Relaxed structures from a DFT study of Ruddlesden-Popper Sr2TiO4 with 4 Pb for Sr in 4 formula units; lowest arrangement found, stress-free

They can include metastable forms, forms that only their symmetry keeps from distorting, and reference structures, such as a clean host or a free molecule. Many lattices were held, and may come from another functional. Learned potentials proposed many of the starting structures, and made any amorphous part.

A crystal, started in the Ruddlesden–Popper n = 1 structure (PbSrTiO4), loosely relaxed in PBEsol with the lattice free:
{"group": "C2", "cell": {"a": 7.743, "b": 7.899, "c": 12.656, "beta": 90.35}, "sites": [["O", "2a", 0, 0.2233, 0], ["O", "2a", 0, 0.7227, 0], ["O", "2b", 0, 0.2773, 0.5], ["O", "2b", 0, 0.7912, 0.5], ["O", "4c", 0.0235, 0.4724, 0.8421], ["O", "4c", 0.0263, 0.9627, 0.1538], ["O", "4c", 0.2335, 0.7949, 0.3472], ["O", "4c", 0.2336, 0.5297, 0.4963], ["O", "4c", 0.2343, 0.7782, 0.6589], ["O", "4c", 0.2495, 0.4701, 0.0091], ["Pb", "4c", 0.0029, 0.9888, 0.6517], ["Pb", "4c", 0.2455, 0.262, 0.846], ["Sr", "4c", 0.0028, 0.508, 0.6461], ["Sr", "4c", 0.2498, 0.739, 0.8565], ["Ti", "2a", 0, 0.4917, 0], ["Ti", "2a", 0, 0.9895, 0], ["Ti", "4c", 0.2481, 0.2599, 0.498]]}

A crystal, started in the Ruddlesden–Popper n = 1 structure (PbSrTiO4), loosely relaxed in PBEsol with the lattice free:
{"group": "P2_1/m", "cell": {"a": 5.528, "b": 12.675, "c": 5.533, "beta": 91.08}, "sites": [["O", "2e", 0.208, 0.25, 0.5462], ["O", "2e", 0.2393, 0.25, 0.049], ["O", "2e", 0.2757, 0.75, 0.9732], ["O", "2e", 0.2978, 0.75, 0.4871], ["O", "4f", 0.0242, 0.5965, 0.6898], ["O", "4f", 0.4531, 0.0921, 0.7671], ["Pb", "4f", 0.0163, 0.0982, 0.743], ["Sr", "4f", 0.4926, 0.1038, 0.2571], ["Ti", "2e", 0.0128, 0.75, 0.7397], ["Ti", "2e", 0.4933, 0.25, 0.7613]]}

A crystal, started in the Ruddlesden–Popper n = 1 structure (PbSrTiO4), loosely relaxed in PBEsol with the lattice free:
{"group": "P2_1/c", "cell": {"a": 5.511, "b": 12.644, "c": 7.738, "beta": 134.24}, "sites": [["O", "4e", 0.1971, 0.7472, 0.4676], ["O", "4e", 0.2993, 0.091, 0.7545], ["O", "4e", 0.3081, 0.2409, 0.0344], ["O", "4e", 0.3275, 0.097, 0.3182], ["Pb", "4e", 0.2723, 0.5959, 0.7571], ["Sr", "4e", 0.2276, 0.6066, 0.2348], ["Ti", "4e", 0.2682, 0.2476, 0.7629]]}

A crystal, started in the Ruddlesden–Popper n = 1 structure (PbSrTiO4), loosely relaxed in PBEsol with the lattice free:
{"group": "Cm", "cell": {"a": 7.927, "b": 7.746, "c": 12.616, "beta": 92.42}, "sites": [["O", "2a", 0.2051, 0, 0.5019], ["O", "2a", 0.2062, 0.5, 0.5093], ["O", "2a", 0.2657, 0, 0.0051], ["O", "2a", 0.2764, 0.5, 0.989], ["O", "2a", 0.4207, 0.5, 0.3468], ["O", "2a", 0.4381, 0, 0.3403], ["O", "2a", 0.4579, 0, 0.6536], ["O", "2a", 0.4715, 0.5, 0.6586], ["O", "4b", 0.0184, 0.2552, 0.9969], ["O", "4b", 0.2611, 0.2286, 0.8397], ["O", "4b", 0.2875, 0.2737, 0.1521], ["O", "4b", 0.4531, 0.2498, 0.5011], ["Pb", "2a", 0.4725, 0, 0.8454], ["Pb", "2a", 0.4834, 0.5, 0.1544], ["Pb", "4b", 0.2479, 0.2465, 0.3441], ["Sr", "2a", 0.0008, 0.5, 0.143], ["Sr", "2a", 0.498, 0.5, 0.855], ["Sr", "4b", 0.2296, 0.2481, 0.6425], ["Ti", "2a", 0.4746, 0.5, 0.5043], ["Ti", "2a", 0.4765, 0, 0.5008], ["Ti", "4b", 0.2494, 0.2509, 0.9952]]}

A crystal, started in the Ruddlesden–Popper n = 1 structure (PbSrTiO4), loosely relaxed in PBEsol with the lattice free:
{"group": "Cm", "cell": {"a": 7.928, "b": 7.755, "c": 12.618, "beta": 92.54}, "sites": [["O", "2a", 0.2159, 0.5, 0.5084], ["O", "2a", 0.216, 0, 0.5066], ["O", "2a", 0.2797, 0, 0.9988], ["O", "2a", 0.293, 0.5, 0.9999], ["O", "2a", 0.4328, 0.5, 0.3475], ["O", "2a", 0.4452, 0, 0.3432], ["O", "2a", 0.4731, 0.5, 0.6562], ["O", "2a", 0.4778, 0, 0.6597], ["O", "4b", 0.032, 0.2663, 0.9988], ["O", "4b", 0.2756, 0.2653, 0.8417], ["O", "4b", 0.3031, 0.2651, 0.154], ["O", "4b", 0.4631, 0.2493, 0.503], ["Pb", "2a", 0.4843, 0.5, 0.8492], ["Pb", "2a", 0.4937, 0.5, 0.1538], ["Pb", "4b", 0.2593, 0.2442, 0.3456], ["Sr", "2a", 0.0046, 0.5, 0.8546], ["Sr", "2a", 0.0111, 0.5, 0.1475], ["Sr", "4b", 0.2406, 0.2491, 0.6442], ["Ti", "2a", 0.4844, 0.5, 0.5033], ["Ti", "2a", 0.4873, 0, 0.5056], ["Ti", "4b", 0.261, 0.248, 0.9972]]}

A crystal, started in the Ruddlesden–Popper n = 1 structure (PbSrTiO4), relaxed in PBEsol with the lattice free:
{"group": "P2_1/m", "cell": {"a": 4.0, "b": 3.888, "c": 12.517, "beta": 94.9}, "sites": [["O", "2e", 0.0911, 0.25, 0.0957], ["O", "2e", 0.1595, 0.75, 0.2524], ["O", "2e", 0.2091, 0.25, 0.4099], ["O", "2e", 0.3339, 0.75, 0.7421], ["Pb", "2e", 0.248, 0.25, 0.9081], ["Sr", "2e", 0.2667, 0.25, 0.6068], ["Ti", "2e", 0.2114, 0.25, 0.2562]]}

A crystal, started in the Ruddlesden–Popper n = 1 structure (PbSrTiO4), relaxed in r2SCAN+rVV10 with the lattice free:
{"group": "P2_1/m", "cell": {"a": 4.001, "b": 3.892, "c": 12.55, "beta": 95.11}, "sites": [["O", "2e", 0.0867, 0.25, 0.0954], ["O", "2e", 0.1559, 0.75, 0.2514], ["O", "2e", 0.2104, 0.25, 0.4093], ["O", "2e", 0.3374, 0.75, 0.7429], ["Pb", "2e", 0.2507, 0.25, 0.9087], ["Sr", "2e", 0.2699, 0.25, 0.6065], ["Ti", "2e", 0.2085, 0.25, 0.2553]]}

A crystal, started in the Ruddlesden–Popper n = 1 structure (PbSrTiO4), relaxed in LDA with the lattice free:
{"group": "P2_1/m", "cell": {"a": 3.936, "b": 3.855, "c": 12.4, "beta": 94.91}, "sites": [["O", "2e", 0.0906, 0.25, 0.0949], ["O", "2e", 0.1613, 0.75, 0.2522], ["O", "2e", 0.2118, 0.25, 0.4102], ["O", "2e", 0.3294, 0.75, 0.7426], ["Pb", "2e", 0.253, 0.25, 0.9084], ["Sr", "2e", 0.2695, 0.25, 0.6067], ["Ti", "2e", 0.2082, 0.25, 0.2557]]}
